Relaxed surfaces of Ag2Mg3Cd2I12 (P2/m)

Miller indices refer to the conventional cell with roughly a = 7.5 Å, b = 12.9 Å, c = 7.7 Å, beta = 108.8°. A slab's termination, or an adsorbate's site, needn't be the most stable one. Unless it was free, the lattice is the bulk crystal's, which may come from another functional.

A (011) slab (4 Ag, 4 Cd, 24 I and 6 Mg atoms), relaxed in r2SCAN with the first 17 atoms held:
38
Lattice="7.4251 0 0 -2.4981 14.8341 0 0 0 28.9322" pbc="T T F"
I 3.669 8.343 11.557
Mg 4.927 10.96 12.004
I -0.062 6.513 12.547
I -1.219 13.539 12.547
Mg 1.214 9.139 13.005
I 3.648 4.74 13.464
I 2.491 11.766 13.464
Mg 4.927 7.319 14.007
I -1.24 9.936 14.453
I 0.252 2.572 14.55
Ag 4.93 2.726 14.83
Cd 1.214 5.399 15.063
I 2.491 8.12 15.468
I 3.648 0.494 15.799
I 6.206 6.396 16.475
I 4.865 13.604 16.806
Cd 1.214 1.491 17.212
I 5.803 1.725 7.479
I -0.036 13.855 8.413
Ag 4.648 14.538 8.798
Cd 3.671 1.517 9.205
I 3.621 11.996 9.521
I 1.551 3.087 10.017
I -0.091 10.101 10.544
Cd 1.182 12.794 10.969
Ag 0.273 1.063 11.367
I 4.891 0.764 11.716
Ag 4.905 4.146 17.362
I 1.113 11.809 17.647
I 2.178 4.301 17.707
Mg 2.468 14.492 18.226
I 6.224 2.215 18.815
I 4.679 9.921 19.105
Mg -1.237 12.417 19.349
I 2.539 0.31 19.714
Mg 2.467 11.231 20.001
I 3.816 13.541 20.764
I 0.264 11.264 21.593

A (111) slab (6 Ag, 6 Cd, 36 I and 9 Mg atoms), relaxed in r2SCAN with the first 19 atoms held:
57
Lattice="12.2299 0 0 6.0246 13.7035 0 0 0 28.2315" pbc="T T F"
I 15.181 8.16 12.649
Mg 12.23 8.136 12.716
Cd 9.218 1.428 12.764
I 12.196 1.62 12.798
I 9.279 8.115 12.784
I 6.239 1.602 12.851
Ag 11.355 12.712 12.97
I 12.175 5.507 14.027
I 15.52 12.373 13.985
Mg 9.218 5.477 14.116
I 6.26 5.448 14.204
I 8.94 12.285 14.246
Ag 13.104 11.946 15.262
I 9.156 2.839 15.448
I 6.239 9.335 15.433
I 12.196 9.352 15.38
Mg 6.205 2.819 15.516
Cd 9.218 9.527 15.468
I 3.254 2.794 15.583
I 6.438 11.554 7.253
I 3.187 5.14 7.49
I 15.106 9.45 8.676
I 12.043 2.68 8.767
Ag 17.629 13.547 8.867
Cd 2.663 2.887 9.015
Mg 5.633 9.661 9.018
I 3.468 0.29 9.534
I 6.012 7.066 9.776
Mg 3.126 6.744 9.939
I 12.32 6.721 10.085
I 15.077 13.576 10.119
Ag 7.278 13.478 11.108
I 12.185 10.693 11.295
Mg 12.164 4.161 11.421
I 6.049 10.947 11.444
Cd 15.155 10.902 11.411
I 2.949 4.248 11.546
I 9.238 4.162 11.475
I 3.256 6.706 16.685
I 0.156 0.008 16.787
Cd 3.28 0.052 16.82
Mg 6.271 6.793 16.811
I 9.197 6.792 16.757
I 6.25 0.261 16.936
Ag 4.952 11.18 17.124
I 6.115 4.233 18.147
I 9.382 11.082 18.112
Mg 3.079 4.21 18.292
I 12.423 3.888 18.455
I 14.967 10.664 18.697
Mg 0.572 1.293 19.213
Cd 15.772 8.068 19.217
Ag 6.831 11.111 19.365
I 6.392 8.275 19.464
I 3.329 1.504 19.556
I 3.019 5.814 20.741
I 5.792 13.104 20.978

A (101) slab (6 Ag, 6 Cd, 36 I and 9 Mg atoms), relaxed in r2SCAN with the first 26 atoms held:
57
Lattice="12.2299 0 0 0 12.9981 0 0 0 29.4908" pbc="T T F"
I 6.239 2.423 11.54
I 6.239 10.575 11.54
I 6.26 6.499 11.606
Ag 5.331 0 12.474
I 9.495 0 13.544
I 9.156 4.419 13.611
I 9.156 8.579 13.611
Mg 6.205 4.421 13.682
Mg 6.205 8.577 13.682
I 2.916 0 13.82
I 3.254 4.419 13.753
I 3.254 8.579 13.753
Ag 7.08 0 14.89
I 6.172 2.423 15.824
I 6.15 6.499 15.759
I 6.172 10.575 15.824
Cd 3.193 2.23 15.852
I 0.214 2.423 15.88
I 0.236 6.499 15.946
Mg 3.193 6.499 15.852
I 0.214 10.575 15.88
Cd 3.193 10.768 15.852
Ag 11.536 0 16.814
I 3.47 0 17.884
I 3.132 4.419 17.951
I 3.132 8.579 17.951
I 0.421 2.437 7.366
I 0.421 10.561 7.366
I 0.488 6.499 7.505
Ag 11.615 0 8.014
Mg 11.947 4.413 9.178
Mg 11.947 8.586 9.178
I 9.127 4.406 9.376
I 9.127 8.592 9.376
I 9.177 0 9.509
Ag 0.115 0 10.767
I 12.086 6.499 11.389
Cd 9.246 2.251 11.516
I 0.051 2.582 11.51
Mg 9.199 6.499 11.505
I 0.051 10.416 11.51
Cd 9.246 10.747 11.516
Mg 0.179 4.417 18.014
I 9.517 4.383 18.004
Mg 0.179 8.581 18.014
I 9.517 8.615 18.004
I 9.142 0 18.275
Ag 1.028 0 19.175
I 0.183 6.499 20.121
Mg 9.57 6.499 20.062
I 0.262 2.43 20.241
I 0.262 10.568 20.241
Cd 9.617 2.159 20.375
Cd 9.617 10.839 20.375
I 8.735 4.425 21.854
I 8.735 8.573 21.854
I 9.182 0 22.24
